Orthorhombic Ti3NbSi2 from first principles

This crystal was derived from Ti2Si (I4/mcm; itself a constructed crystal) by replacing 25% of the Ti by Nb in an ordered pattern, then rearranging the Nb and Ti atoms into a pattern of space group Cmme.

The geometry is from r2SCAN (VASP, 450 eV cutoff) under symmetry constraints. Values from PBEsol (VASP) and the machine-learned potential PET-OMat-S follow a separate relaxation.

Computing times, on virtual CPUs of a shared Intel Xeon server
Method | k-points | One run
r2SCAN (VASP) | 7×7×4 | not given
r2SCAN (GPAW) | 7×7×4 | 7.6 min on 8 CPUs
PBEsol (VASP) | 7×7×4 | not given
OFR2 (VASP) | 7×7×4 | not given
PET-OMat-S | n/a | under 1 s on 1 CPU
One run is the wall time to compute the 12-atom cell from scratch, at fixed geometry with those k-points, plus any analysis of its bands, orbitals and charges, which differs between methods.

The density of states is a broadened average over interpolated bands, and can be 20% or more from the value at the Fermi level itself. The k-mesh alone can make changes of about 3% in the density of states, so its trend here is hardly resolved.

The crystal is orthorhombic (Cmme). Its primitive cell in extended XYZ format, in Å:
12
Lattice="0 0 -4.9799 3.0665 -3.063 2.49 -6.1466 -6.1534 0" pbc="T T T"
Si -6.14 -6.147 -1.245
Si -3.067 -3.07 -3.735
Si -6.14 -6.147 -3.735
Si -3.067 -3.07 -1.245
Nb -2.125 -5.194 0
Nb -0.942 -4.009 -2.49
Ti 0.967 -2.098 -2.49
Ti -4.034 -7.105 0
Ti -4.041 -5.182 -2.49
Ti -0.956 -2.093 0
Ti -2.111 -7.11 -2.49
Ti 0.974 -4.021 0

Formation energy (eV/atom): r2SCAN gives −0.715, PBEsol gives −0.726, PET-OMat-S gives −0.675
Volume per atom (Å³): r2SCAN gives 15.64, PBEsol gives 15.31, PET-OMat-S gives 15.84
Bulk modulus (GPa): PET-OMat-S gives 150
Density of states within 0.4 eV of E_F (states/eV per atom): r2SCAN gives 0.57, PBEsol gives 0.63

It has no band gap in r2SCAN, and the states at the Fermi level are mainly Ti d.

At 0 K, PET-OMat-S finds no imaginary vibration in a supercell of 48 atoms. In r2SCAN another ordering, of space group Fmm2, lies 8 meV/atom lower.